Relaxed structures: P-4m2 AlGaAs2(100) [zincblende (110)] on Fm-3m Mg2Sn(110)

3 cells of AlGaAs2(100) on 2 of Mg2Sn(110), with [011] along [001]; the film is strained by −2.6% and −3.0% in the plane and +1.9% along its normal. The learned potential PET-MAD placed the film on the substrate, for up to three pairs of terminations. DFT then relaxed up to 6 Å on each side of the interface, with the rest of the substrate held and the rest of the film rigid, and the same atoms of each slab alone.

The interface (18 Al, 36 As, 18 Ga, 40 Mg and 20 Sn atoms), relaxed in r2SCAN+rVV10:
132
Lattice="0 6.7374 0 -9.5282 0 0 0 0 60.48" pbc="T T F"
Sn -7.144 3.37 7.017
Sn -2.38 3.37 7.017
Mg -9.525 1.825 7.302
Mg -4.761 1.825 7.302
Mg -9.525 4.908 7.303
Mg -4.761 4.908 7.303
Sn -4.766 0 9.512
Sn -0.001 0 9.512
Mg -7.146 1.732 9.485
Mg -2.381 1.732 9.485
Mg -7.143 5.004 9.483
Mg -2.379 5.004 9.483
Mg -4.764 1.684 11.908
Mg 0 1.684 11.908
Sn -7.146 3.369 11.908
Sn -2.382 3.369 11.908
Mg -4.764 5.053 11.908
Mg 0 5.053 11.908
Sn -4.764 0 14.29
Sn 0 0 14.29
Mg -7.146 1.684 14.29
Mg -2.382 1.684 14.29
Mg -7.146 5.053 14.29
Mg -2.382 5.053 14.29
Mg -4.764 1.684 16.673
Mg 0 1.684 16.673
Sn -7.146 3.369 16.673
Sn -2.382 3.369 16.673
Mg -4.764 5.053 16.673
Mg 0 5.053 16.673
Sn -4.764 0 19.055
Sn 0 0 19.055
Mg -7.146 1.684 19.055
Mg -2.382 1.684 19.055
Mg -7.146 5.053 19.055
Mg -2.382 5.053 19.055
Mg -4.764 1.684 21.437
Mg 0 1.684 21.437
Sn -7.146 3.369 21.437
Sn -2.382 3.369 21.437
Mg -4.764 5.053 21.437
Mg 0 5.053 21.437
Sn -4.764 0 23.819
Sn 0 0 23.819
Mg -7.146 1.684 23.819
Mg -2.382 1.684 23.819
Mg -7.146 5.053 23.819
Mg -2.382 5.053 23.819
Sn -2.387 3.401 26.133
Mg -9.467 4.97 26.119
Mg -4.731 1.694 26.198
Mg -0.002 1.713 26.209
Sn -7.107 3.324 26.206
Mg -4.843 5.08 26.257
Mg -2.481 1.653 28.515
Mg -2.342 4.916 28.466
Sn -0.147 6.648 28.492
Sn -4.795 0.057 28.613
Mg -7.39 1.722 28.582
Mg -7.489 4.753 28.791
Al -9.329 3.169 30.534
As -2.323 3.134 30.648
As -8.781 0.744 30.884
As -5.928 4.674 30.938
Al -3.62 5.257 30.909
Al -6.327 0.321 30.971
Ga -3.2 1.962 32.75
As -2.509 6.37 32.776
As -5.614 1.655 32.884
As -8.946 3.922 32.866
Ga -0.082 6.225 32.86
Ga -6.574 3.866 33.059
As -8.852 0.623 34.89
Al -6.431 0.607 34.917
As -2.527 2.93 34.89
Al -0.138 2.892 34.914
As -5.661 5.078 34.935
Al -3.259 5.227 34.85
As -5.689 1.749 36.936
Ga -3.283 1.782 36.937
As -8.865 3.995 36.936
Ga -6.459 4.027 36.937
As -2.513 6.241 36.936
Ga -0.107 6.273 36.937
As -8.85 0.626 38.972
Al -6.449 0.656 38.972
As -2.498 2.871 38.972
Al -0.096 2.902 38.972
As -5.674 5.117 38.972
Al -3.272 5.148 38.972
As -5.689 1.749 41.007
Ga -3.283 1.782 41.008
As -8.865 3.995 41.007
Ga -6.459 4.027 41.008
As -2.513 6.241 41.007
Ga -0.107 6.273 41.008
As -8.85 0.626 43.044
Al -6.449 0.656 43.043
As -2.498 2.871 43.044
Al -0.096 2.902 43.043
As -5.674 5.117 43.044
Al -3.272 5.148 43.043
As -5.689 1.749 45.078
Ga -3.283 1.782 45.08
As -8.865 3.995 45.078
Ga -6.459 4.027 45.08
As -2.513 6.241 45.078
Ga -0.107 6.273 45.08
As -8.85 0.626 47.115
Al -6.449 0.656 47.115
As -2.498 2.871 47.115
Al -0.096 2.902 47.115
As -5.674 5.117 47.115
Al -3.272 5.148 47.115
Ga -3.286 1.756 49.12
Ga -6.462 4.002 49.12
Ga -0.11 6.248 49.12
As -5.701 1.711 49.178
As -8.877 3.957 49.178
As -2.525 6.202 49.178
As -8.85 0.624 51.145
As -2.498 2.87 51.145
As -5.674 5.116 51.145
Al -6.441 0.661 51.295
Al -0.088 2.907 51.295
Al -3.265 5.153 51.295
Ga -3.527 1.42 52.759
Ga -6.704 3.666 52.759
Ga -0.351 5.912 52.759
As -5.794 1.582 53.483
As -8.97 3.828 53.483
As -2.618 6.074 53.483

The strained slab of P-4m2 AlGaAs2(100) [zincblende (110)] alone (18 Al, 36 As and 18 Ga atoms), relaxed in r2SCAN+rVV10:
72
Lattice="0 6.7374 0 -9.5282 0 0 0 0 36" pbc="T T F"
As -8.977 0.459 6.532
As -2.626 2.704 6.532
As -5.801 4.95 6.532
Al -6.696 0.316 7.22
Al -0.344 2.562 7.22
Al -3.52 4.807 7.22
Ga -3.26 1.805 8.744
Ga -6.436 4.051 8.744
Ga -0.084 6.297 8.744
As -5.679 1.754 8.86
As -8.855 4 8.86
As -2.503 6.245 8.86
As -8.866 0.614 10.851
Al -6.455 0.654 10.897
As -2.514 2.859 10.851
Al -0.103 2.9 10.897
As -5.69 5.105 10.852
Al -3.279 5.146 10.897
As -5.681 1.754 12.912
Ga -3.276 1.786 12.914
As -8.858 4 12.912
Ga -6.452 4.032 12.914
As -2.506 6.245 12.912
Ga -0.1 6.278 12.914
As -8.843 0.63 14.949
Al -6.442 0.661 14.949
As -2.491 2.876 14.949
Al -0.089 2.907 14.949
As -5.667 5.122 14.949
Al -3.266 5.152 14.949
As -5.681 1.754 16.984
Ga -3.276 1.786 16.985
As -8.858 4 16.984
Ga -6.452 4.032 16.985
As -2.506 6.245 16.984
Ga -0.1 6.278 16.985
As -8.843 0.63 19.021
Al -6.442 0.661 19.02
As -2.491 2.876 19.021
Al -0.089 2.907 19.02
As -5.667 5.122 19.021
Al -3.266 5.152 19.02
As -5.681 1.754 21.055
Ga -3.276 1.786 21.057
As -8.858 4 21.055
Ga -6.452 4.032 21.057
As -2.506 6.245 21.055
Ga -0.1 6.278 21.057
As -8.843 0.63 23.092
Al -6.442 0.661 23.092
As -2.491 2.876 23.092
Al -0.089 2.907 23.092
As -5.667 5.122 23.092
Al -3.266 5.152 23.092
Ga -3.279 1.761 25.097
Ga -6.455 4.007 25.097
Ga -0.103 6.253 25.097
As -5.694 1.716 25.155
As -8.87 3.961 25.155
As -2.518 6.207 25.155
As -8.843 0.629 27.122
As -2.491 2.875 27.122
As -5.667 5.121 27.122
Al -6.434 0.666 27.272
Al -0.082 2.912 27.272
Al -3.258 5.158 27.272
Ga -3.52 1.425 28.736
Ga -6.697 3.671 28.736
Ga -0.344 5.916 28.736
As -5.787 1.587 29.46
As -8.963 3.833 29.46
As -2.611 6.079 29.46

The interface (18 Al, 36 As, 18 Ga, 40 Mg and 20 Sn atoms), relaxed in r2SCAN+rVV10:
132
Lattice="0 6.7374 0 -9.5282 0 0 0 0 60.48" pbc="T T F"
Sn -7.144 3.37 7.042
Sn -2.38 3.37 7.042
Mg -9.525 1.825 7.327
Mg -4.761 1.825 7.327
Mg -9.525 4.908 7.328
Mg -4.761 4.908 7.328
Sn -4.766 0 9.537
Sn -0.001 0 9.537
Mg -7.146 1.732 9.51
Mg -2.381 1.732 9.51
Mg -7.143 5.004 9.508
Mg -2.379 5.004 9.508
Mg -4.764 1.684 11.933
Mg 0 1.684 11.933
Sn -7.146 3.369 11.933
Sn -2.382 3.369 11.933
Mg -4.764 5.053 11.933
Mg 0 5.053 11.933
Sn -4.764 0 14.315
Sn 0 0 14.315
Mg -7.146 1.684 14.315
Mg -2.382 1.684 14.315
Mg -7.146 5.053 14.315
Mg -2.382 5.053 14.315
Mg -4.764 1.684 16.697
Mg 0 1.684 16.697
Sn -7.146 3.369 16.697
Sn -2.382 3.369 16.697
Mg -4.764 5.053 16.697
Mg 0 5.053 16.697
Sn -4.764 0 19.079
Sn 0 0 19.079
Mg -7.146 1.684 19.079
Mg -2.382 1.684 19.079
Mg -7.146 5.053 19.079
Mg -2.382 5.053 19.079
Mg -4.764 1.684 21.461
Mg 0 1.684 21.461
Sn -7.146 3.369 21.461
Sn -2.382 3.369 21.461
Mg -4.764 5.053 21.461
Mg 0 5.053 21.461
Sn -4.764 0 23.843
Sn 0 0 23.843
Mg -7.146 1.684 23.843
Mg -2.382 1.684 23.843
Mg -7.146 5.053 23.843
Mg -2.382 5.053 23.843
Mg -9.479 4.958 26.134
Mg -4.728 1.7 26.212
Mg -0.005 1.717 26.225
Sn -7.111 3.312 26.241
Sn -2.395 3.412 26.154
Mg -4.845 5.078 26.281
Mg -2.48 1.641 28.497
Mg -2.333 4.901 28.53
Sn -0.15 6.648 28.472
Sn -4.799 0.064 28.628
Mg -7.393 1.743 28.653
Mg -7.429 4.842 28.74
Ga -9.285 3.258 30.455
As -2.317 3.088 30.634
As -8.829 0.761 30.852
As -5.956 4.645 30.911
Ga -3.637 5.22 30.88
Ga -6.377 0.311 30.958
Al -3.213 1.931 32.693
Al -0.105 6.223 32.821
As -2.533 6.34 32.751
As -5.625 1.638 32.863
As -8.946 3.936 32.853
Al -6.585 3.845 33.037
As -2.562 2.887 34.845
Ga -3.266 5.197 34.83
As -8.881 0.61 34.857
Ga -6.454 0.589 34.895
Ga -0.167 2.883 34.887
As -5.668 5.063 34.908
As -5.698 1.735 36.908
Al -3.296 1.765 36.908
As -8.874 3.981 36.908
Al -6.472 4.011 36.908
As -2.522 6.226 36.908
Al -0.12 6.257 36.908
As -8.889 0.613 38.943
Ga -6.483 0.645 38.944
As -2.536 2.858 38.943
Ga -0.131 2.891 38.944
As -5.712 5.104 38.943
Ga -3.307 5.137 38.944
As -5.698 1.735 40.979
Al -3.296 1.765 40.979
As -8.874 3.981 40.979
Al -6.472 4.011 40.979
As -2.522 6.226 40.979
Al -0.12 6.257 40.979
As -8.889 0.613 43.014
Ga -6.483 0.645 43.016
As -2.536 2.858 43.014
Ga -0.131 2.891 43.016
As -5.712 5.104 43.014
Ga -3.307 5.137 43.016
As -5.698 1.735 45.051
Al -3.296 1.765 45.051
As -8.874 3.981 45.051
Al -6.472 4.011 45.051
As -2.522 6.226 45.051
Al -0.12 6.257 45.051
As -8.889 0.613 47.086
Ga -6.483 0.645 47.087
As -2.536 2.858 47.086
Ga -0.131 2.891 47.087
As -5.712 5.104 47.086
Ga -3.307 5.137 47.087
As -5.718 1.725 49.139
Al -3.31 1.761 49.1
As -8.894 3.971 49.139
Al -6.486 4.006 49.1
As -2.542 6.217 49.139
Al -0.134 6.252 49.1
As -8.886 0.609 51.13
As -2.533 2.855 51.13
As -5.71 5.101 51.13
Ga -6.466 0.66 51.25
Ga -0.114 2.906 51.25
Ga -3.29 5.152 51.25
Al -3.557 1.418 52.771
Al -6.733 3.664 52.771
Al -0.381 5.91 52.771
As -5.836 1.562 53.459
As -9.012 3.807 53.459
As -2.659 6.053 53.459

The strained slab of P-4m2 AlGaAs2(100) [zincblende (110)] alone (18 Al, 36 As and 18 Ga atoms), relaxed in r2SCAN+rVV10:
72
Lattice="0 6.7374 0 -9.5282 0 0 0 0 36" pbc="T T F"
As -8.988 0.465 6.537
As -2.636 2.71 6.537
As -5.812 4.957 6.537
Ga -6.716 0.309 7.257
Ga -0.364 2.555 7.257
Ga -3.54 4.8 7.257
Al -3.284 1.791 8.729
Al -6.461 4.037 8.729
Al -0.109 6.282 8.729
As -5.695 1.751 8.878
As -8.871 3.997 8.878
As -2.519 6.243 8.878
As -8.898 0.592 10.84
As -2.545 2.838 10.84
As -5.721 5.084 10.84
Ga -6.485 0.635 10.904
Ga -0.132 2.881 10.904
Ga -3.309 5.127 10.904
As -5.696 1.746 12.909
Al -3.294 1.777 12.909
As -8.872 3.992 12.909
Al -6.47 4.023 12.909
As -2.52 6.238 12.909
Al -0.118 6.269 12.909
As -8.886 0.624 14.944
Ga -6.481 0.657 14.945
As -2.534 2.87 14.944
Ga -0.129 2.902 14.945
As -5.71 5.116 14.944
Ga -3.305 5.148 14.945
As -5.696 1.746 16.98
Al -3.294 1.777 16.98
As -8.872 3.992 16.98
Al -6.47 4.023 16.98
As -2.52 6.238 16.98
Al -0.118 6.269 16.98
As -8.886 0.624 19.015
Ga -6.481 0.657 19.017
As -2.534 2.87 19.015
Ga -0.129 2.902 19.017
As -5.71 5.116 19.015
Ga -3.305 5.148 19.017
As -5.696 1.746 21.052
Al -3.294 1.777 21.052
As -8.872 3.992 21.052
Al -6.47 4.023 21.052
As -2.52 6.238 21.052
Al -0.118 6.269 21.052
As -8.886 0.624 23.087
Ga -6.481 0.657 23.088
As -2.534 2.87 23.087
Ga -0.129 2.902 23.088
As -5.71 5.116 23.087
Ga -3.305 5.148 23.088
As -5.715 1.737 25.14
Al -3.308 1.772 25.101
As -8.892 3.983 25.14
Al -6.484 4.018 25.101
As -2.539 6.229 25.14
Al -0.132 6.264 25.101
As -8.883 0.621 27.131
As -2.531 2.866 27.131
As -5.707 5.112 27.131
Ga -6.464 0.672 27.251
Ga -0.112 2.918 27.251
Ga -3.288 5.163 27.251
Al -3.554 1.429 28.772
Al -6.731 3.675 28.772
Al -0.379 5.921 28.772
As -5.833 1.573 29.46
As -9.009 3.819 29.46
As -2.657 6.065 29.46
